Relaxed surfaces of Ti5N2 (C2/c)

Miller indices refer to the conventional cell with roughly a = 13.3 Å, b = 5.0 Å, c = 5.8 Å, beta = 104.3°. A slab's termination, or an adsorbate's site, needn't be the most stable one. Unless it was free, the lattice is the bulk crystal's, which may come from another functional.

A (112) slab with OH added as an adsorbate (HN16OTi40), relaxed in RPBE with the first 41 atoms held:
58
Lattice="7.1566 0 0 -2.2263 11.4101 0 0 0 23.9601" pbc="T T F"
N 1.461 4.411 6.698
N 1.46 0.611 7.038
N 4.872 5.241 7.093
Ti 2.862 5.59 7.149
Ti 6.581 0.952 7.16
Ti 0.876 7.847 7.166
Ti 4.605 3.201 7.313
Ti -1.005 10.026 7.271
Ti 1.749 2.607 7.359
Ti 3.536 0.428 7.503
Ti -0.264 4.904 7.483
Ti 5.259 7.24 7.477
Ti 3.256 9.439 7.564
N 5.069 1.551 8.4
N -0.512 8.462 8.476
Ti 1.308 0.592 9.314
Ti 6.507 2.725 9.428
Ti 4.795 5.153 9.373
Ti 1.006 9.629 9.373
N -0.244 4.75 9.53
Ti 2.817 7.304 9.477
Ti -0.034 6.819 9.632
N 3.113 9.367 9.584
Ti 5.646 0.021 9.673
Ti 1.844 4.55 9.759
Ti 5.177 9.021 9.805
Ti 3.673 2.131 9.852
N -0.081 1.17 10.741
N 3.317 5.683 10.72
Ti -0.437 4.722 11.608
Ti 1.392 2.303 11.701
Ti 2.99 9.242 11.655
Ti 3.27 0.034 11.828
Ti 4.747 6.832 11.787
N 3.48 2.103 11.931
N 5.054 8.896 11.876
Ti 3.885 4.128 12.033
Ti -1.808 10.959 11.983
Ti 5.598 1.699 12.087
Ti 1.928 6.261 12.147
Ti 0.004 8.634 12.087
N 0.015 3.082 12.968
N 1.522 9.812 12.993
N 5.3 5.324 13.06
Ti 4.897 8.803 13.9
Ti 3.445 1.96 13.965
Ti -0.327 6.445 13.985
Ti 2.919 11.037 13.973
Ti 1.423 4.224 14.06
Ti 5.715 3.7 14.171
Ti 1.957 8.242 14.195
Ti 0.081 10.466 14.227
Ti 0.271 1.512 14.284
Ti 3.766 5.949 14.285
N 5.405 1.618 14.411
N 1.731 6.221 14.4
O 1.877 2.389 15.324
H 1.946 2.448 16.29
